Relaxed structures: Pnma LaCrO3(001) on F-43m AlP(110)

1 cell of LaCrO3(001) on 2 of AlP(110), with [100] along [001]; the film is strained by −0.1% and −0.2% in the plane and +0.2% along its normal. The learned potential PET-MAD placed the film on the substrate, for up to three pairs of terminations. DFT then relaxed up to 6 Å on each side of the interface, with the rest of the substrate held and the rest of the film rigid, and the same atoms of each slab alone.

The interface (20 Al, 14 Cr, 14 La, 42 O and 20 P atoms), relaxed in r2SCAN+rVV10:
110
Lattice="0 5.4636 0 -7.7267 0 0 0 0 51.2" pbc="T T F"
P -3.868 1.223 6.708
P -0.005 1.223 6.708
Al -5.799 2.326 7.315
Al -1.936 2.326 7.315
Al -3.864 0.003 8.73
Al -0.001 0.003 8.73
P -5.797 4.099 8.824
P -1.934 4.099 8.824
P -3.863 1.342 10.723
P 0 1.342 10.723
Al -5.794 2.717 10.762
Al -1.93 2.717 10.762
Al -3.863 0 12.67
Al 0 0 12.67
P -5.795 4.098 12.67
P -1.932 4.098 12.67
P -3.863 1.366 14.601
P 0 1.366 14.601
Al -5.795 2.732 14.601
Al -1.932 2.732 14.601
Al -3.863 0 16.533
Al 0 0 16.533
P -5.795 4.098 16.533
P -1.932 4.098 16.533
P -3.863 1.366 18.465
P 0 1.366 18.465
Al -5.795 2.732 18.465
Al -1.932 2.732 18.465
Al -7.725 0.021 20.403
Al -3.863 0.021 20.403
P -5.794 4.117 20.406
P -1.931 4.12 20.396
P -3.862 1.436 22.312
P 0 1.437 22.311
Al -5.794 2.809 22.382
Al -1.932 2.82 22.374
Al -7.697 0.071 24.203
Al -3.887 0.07 24.205
P -5.794 4.086 24.382
P -1.93 4.118 24.354
O -7.64 1.076 25.721
O -3.933 1.073 25.725
La -1.921 2.134 26.781
La -5.785 2.227 26.898
Cr -7.723 5.044 27.014
Cr -3.845 5.043 27.018
O -1.921 5.163 27.075
O -5.785 4.989 27.284
O -3.678 3.366 27.981
O -0.165 3.373 27.988
O -3.768 0.699 28.54
O -0.075 0.706 28.529
O -5.783 2.331 29.365
Cr -7.701 2.303 29.647
La -1.92 4.911 29.607
Cr -3.867 2.305 29.651
La -5.786 5.148 29.71
O -1.921 2.313 29.933
O -7.513 3.834 30.877
O -4.056 3.853 30.859
O -7.448 1.128 31.195
O -4.114 1.148 31.217
O -1.923 5.115 32.019
La -1.917 2.238 32.424
La -5.789 2.436 32.377
Cr -7.716 5.069 32.4
Cr -3.852 5.07 32.4
O -5.782 5.03 32.781
O -3.569 3.563 33.642
O -0.265 3.611 33.678
O -3.57 0.831 33.919
O -0.264 0.878 33.882
O -5.782 2.303 34.781
La -1.915 4.97 35.138
Cr -7.715 2.338 35.161
Cr -3.852 2.338 35.162
La -5.788 5.168 35.184
O -1.922 2.38 35.542
O -7.44 3.799 36.439
O -4.134 3.846 36.401
O -7.44 1.066 36.643
O -4.136 1.114 36.682
O -1.923 5.115 37.541
La -1.917 2.238 37.947
La -5.789 2.436 37.9
Cr -7.716 5.069 37.922
Cr -3.852 5.07 37.922
O -5.782 5.03 38.303
O -3.569 3.563 39.164
O -0.265 3.611 39.201
O -3.546 0.842 39.443
O -0.289 0.878 39.415
O -5.781 2.223 40.343
Cr -7.724 2.333 40.696
Cr -3.839 2.328 40.693
La -1.915 5.012 40.728
La -5.79 5.196 40.697
O -1.919 2.46 41.083
O -7.417 3.857 41.841
O -4.133 3.875 41.817
O -7.567 1.049 42.235
O -3.996 1.061 42.256
Cr -7.646 4.872 43.432
Cr -3.922 4.878 43.419
O -1.915 5.195 43.368
La -5.786 2.346 43.508
La -1.919 2.299 43.5
O -5.787 5.341 43.849
O -3.812 3.28 44.429
O -0.032 3.27 44.443

The strained slab of Pnma LaCrO3(001) alone (14 Cr, 14 La and 42 O atoms), relaxed in r2SCAN+rVV10:
70
Lattice="0 5.4636 0 -7.7267 0 0 0 0 32" pbc="T T F"
O -7.674 1.555 6.766
O -3.89 1.552 6.77
O -1.92 5.107 7.456
La -1.918 2.419 7.71
La -5.781 2.486 7.703
Cr -3.804 5.389 7.772
Cr -0.036 5.393 7.767
O -5.784 5.251 7.901
O -3.717 3.705 8.93
O -0.122 3.716 8.938
O -0.258 0.903 9.34
O -3.592 0.893 9.354
O -5.784 2.333 10.118
La -5.789 5.257 10.441
Cr -7.7 2.464 10.477
Cr -3.868 2.467 10.481
La -1.92 5.036 10.469
O -1.921 2.551 10.801
O -7.423 3.944 11.728
O -4.148 3.966 11.708
O -7.461 1.226 11.992
O -4.1 1.251 12.018
O -1.923 5.229 12.85
La -5.789 2.55 13.209
Cr -7.716 5.183 13.231
Cr -3.852 5.184 13.231
La -1.917 2.352 13.255
O -5.782 5.144 13.612
O -3.569 3.677 14.473
O -0.265 3.725 14.509
O -0.263 0.992 14.713
O -3.57 0.945 14.75
O -5.782 2.417 15.612
Cr -7.715 2.452 15.993
Cr -3.852 2.451 15.993
La -1.915 5.084 15.969
La -5.788 5.282 16.015
O -1.922 2.494 16.374
O -4.134 3.96 17.233
O -7.439 3.912 17.27
O -7.44 1.18 17.474
O -4.136 1.228 17.513
O -1.923 5.229 18.372
La -5.789 2.55 18.731
La -1.917 2.352 18.778
Cr -7.716 5.183 18.753
Cr -3.852 5.184 18.754
O -5.782 5.144 19.134
O -3.569 3.677 19.995
O -0.265 3.725 20.032
O -0.288 0.992 20.246
O -3.546 0.956 20.274
O -5.781 2.337 21.174
Cr -7.724 2.447 21.528
Cr -3.839 2.442 21.524
La -5.789 5.31 21.529
La -1.915 5.126 21.559
O -1.919 2.574 21.914
O -4.133 3.989 22.648
O -7.416 3.971 22.673
O -7.567 1.163 23.066
O -3.996 1.175 23.087
O -1.915 5.309 24.2
La -1.919 2.413 24.331
La -5.786 2.46 24.339
Cr -7.646 4.986 24.263
Cr -3.922 4.992 24.25
O -5.787 5.455 24.68
O -3.812 3.394 25.26
O -0.032 3.384 25.274

The interface (20 Al, 14 Cr, 14 La, 42 O and 20 P atoms), relaxed in r2SCAN+rVV10:
110
Lattice="0 5.4636 0 -7.7267 0 0 0 0 51.2" pbc="T T F"
P -3.868 1.223 6.662
P -0.005 1.223 6.662
Al -5.799 2.326 7.27
Al -1.936 2.326 7.27
Al -3.864 0.003 8.684
Al -0.001 0.003 8.684
P -5.797 4.099 8.779
P -1.934 4.099 8.779
P -3.863 1.342 10.677
P 0 1.342 10.677
Al -5.794 2.717 10.716
Al -1.93 2.717 10.716
Al -3.863 0 12.624
Al 0 0 12.624
P -5.795 4.098 12.624
P -1.932 4.098 12.624
P -3.863 1.366 14.556
P 0 1.366 14.556
Al -5.795 2.732 14.556
Al -1.932 2.732 14.556
Al -3.863 0 16.487
Al 0 0 16.487
P -5.795 4.098 16.487
P -1.932 4.098 16.487
P -3.863 1.366 18.419
P 0 1.366 18.419
Al -5.795 2.732 18.419
Al -1.932 2.732 18.419
Al -7.722 5.443 20.346
Al -3.867 5.444 20.347
P -5.794 4.069 20.362
P -1.931 4.08 20.356
P -7.726 1.327 22.292
P -3.861 1.329 22.292
Al -5.794 2.691 22.299
Al -1.93 2.679 22.27
Al -3.836 5.33 24.14
Al -0.021 5.33 24.142
P -1.93 3.903 24.256
P -5.792 3.98 24.25
O -3.79 0.566 25.794
O -0.065 0.564 25.797
Cr -7.712 2.143 26.932
Cr -3.869 2.143 26.927
O -5.791 2.114 26.973
La -1.927 4.983 26.994
La -5.79 5.085 26.977
O -1.926 2.206 27.2
O -7.586 3.768 28.06
O -3.994 3.759 28.066
O -7.62 1.041 28.495
O -3.961 1.034 28.483
O -1.926 4.928 29.434
La -5.789 2.323 29.586
La -1.93 2.124 29.657
Cr -3.839 4.926 29.667
Cr -0.013 4.923 29.669
O -5.789 4.913 29.898
O -3.645 3.417 30.891
O -0.208 3.394 30.871
O -0.238 0.647 31.206
O -3.606 0.671 31.181
O -5.791 2.137 32.015
Cr -7.721 2.182 32.397
Cr -3.857 2.183 32.396
La -1.931 4.816 32.374
La -5.785 5.014 32.421
O -1.924 2.221 32.777
O -7.437 3.689 33.638
O -4.133 3.641 33.675
O -4.132 0.91 33.878
O -7.438 0.957 33.916
O -1.924 4.949 34.777
La -5.784 2.282 35.135
La -1.93 2.084 35.181
Cr -7.72 4.914 35.159
Cr -3.857 4.914 35.158
O -5.79 4.872 35.539
O -0.275 3.406 36.398
O -3.581 3.453 36.435
O -3.581 0.722 36.64
O -0.278 0.674 36.678
O -5.791 2.137 37.538
Cr -7.721 2.182 37.919
Cr -3.857 2.183 37.919
La -1.931 4.816 37.897
La -5.785 5.014 37.943
O -1.924 2.221 38.3
O -4.133 3.641 39.197
O -7.437 3.689 39.161
O -4.149 0.864 39.306
O -7.47 0.991 39.504
O -1.895 4.952 40.352
La -5.723 2.233 40.725
La -1.946 2.155 40.697
Cr -7.713 4.9 40.664
Cr -3.862 4.926 40.681
O -5.824 4.941 41.036
O -0.165 3.331 41.81
O -3.628 0.943 41.857
O -3.678 3.618 42.083
O -0.202 0.66 42.54
O -5.721 2.205 43.332
Cr -0.096 2.33 43.448
Cr -3.858 1.821 43.497
La -5.864 4.815 43.459
La -2.013 4.763 43.562
O -2.078 2.293 43.822
O -3.966 0.205 44.493
O -7.693 3.851 44.507

The strained slab of Pnma LaCrO3(001) alone (14 Cr, 14 La and 42 O atoms), relaxed in r2SCAN+rVV10:
70
Lattice="0 5.4636 0 -7.7267 0 0 0 0 32" pbc="T T F"
O -0.052 0.308 6.748
O -3.82 3.916 6.729
O -5.789 2.067 7.454
La -5.778 4.864 7.648
Cr -3.903 2.296 7.734
La -1.919 4.826 7.738
Cr -7.683 1.917 7.755
O -1.927 2.121 7.867
O -4.019 0.609 8.911
O -7.523 3.649 8.854
O -4.022 3.258 9.319
O -7.593 0.989 9.382
O -1.925 4.834 10.155
La -1.971 2.063 10.433
La -5.804 2.136 10.472
Cr -3.848 4.827 10.464
Cr -0.004 4.819 10.466
O -5.79 4.832 10.769
O -0.239 3.285 11.662
O -3.605 0.758 11.82
O -3.589 3.496 11.878
O -0.234 0.545 12.035
O -5.793 2.066 12.839
Cr -7.722 2.111 13.221
Cr -3.859 2.112 13.22
La -1.932 4.745 13.198
La -5.787 4.944 13.245
O -1.925 2.151 13.601
O -7.439 3.618 14.462
O -4.135 3.57 14.499
O -4.134 0.839 14.702
O -7.44 0.887 14.74
O -1.926 4.878 15.601
La -1.932 2.013 16.005
La -5.785 2.211 15.958
Cr -7.722 4.844 15.983
Cr -3.859 4.843 15.982
O -5.792 4.801 16.363
O -0.277 3.335 17.222
O -3.583 3.383 17.259
O -0.28 0.603 17.502
O -3.583 0.651 17.464
O -5.793 2.066 18.362
Cr -7.722 2.111 18.743
Cr -3.859 2.112 18.743
La -1.932 4.745 18.721
La -5.787 4.944 18.767
O -1.925 2.151 19.124
O -7.439 3.618 19.985
O -4.135 3.57 20.021
O -4.151 0.793 20.13
O -7.472 0.92 20.328
O -1.897 4.881 21.176
La -1.948 2.084 21.521
La -5.725 2.162 21.548
Cr -7.715 4.829 21.488
Cr -3.864 4.855 21.505
O -5.826 4.87 21.86
O -0.167 3.26 22.634
O -3.63 0.873 22.681
O -3.679 3.547 22.907
O -0.204 0.589 23.364
O -5.723 2.134 24.156
Cr -3.86 1.751 24.321
Cr -0.098 2.259 24.272
La -5.866 4.744 24.283
La -2.015 4.692 24.386
O -2.08 2.223 24.646
O -3.968 0.134 25.317
O -7.695 3.781 25.331
